Relaxed crystal structures

MnSe (P63mc), relaxed in HSE06:
{"group": "P6_3mc", "cell": {"a": 4.192, "c": 6.804}, "sites": [["Mn", "2b", "1/3", "2/3", 0], ["Se", "2b", "1/3", "2/3", 0.3767]]}

GeSe (P63mc), relaxed in HSE06:
{"group": "P6_3mc", "cell": {"a": 3.631, "c": 12.319}, "sites": [["Ge", "2b", "1/3", "2/3", 0], ["Se", "2b", "1/3", "2/3", 0.3843]]}

SnSe (P63mc), relaxed in HSE06:
{"group": "P6_3mc", "cell": {"a": 3.887, "c": 12.196}, "sites": [["Sn", "2b", "1/3", "2/3", 0], ["Se", "2b", "1/3", "2/3", 0.3741]]}

SiSe (P63mc), relaxed in HSE06:
{"group": "P6_3mc", "cell": {"a": 3.489, "c": 12.52}, "sites": [["Si", "2b", "1/3", "2/3", 0], ["Se", "2b", "1/3", "2/3", 0.3887]]}

TiSe (P63mc), relaxed in HSE06:
{"group": "P6_3mc", "cell": {"a": 4.619, "c": 5.434}, "sites": [["Ti", "2b", "1/3", "2/3", 0], ["Se", "2b", "1/3", "2/3", 0.486]]}

MnSe (P63/mmc), relaxed in HSE06:
{"group": "P6_3/mmc", "cell": {"a": 4.468, "c": 5.618}, "sites": [["Mn", "2c", "1/3", "2/3", 0.25], ["Se", "2d", "1/3", "2/3", 0.75]]}
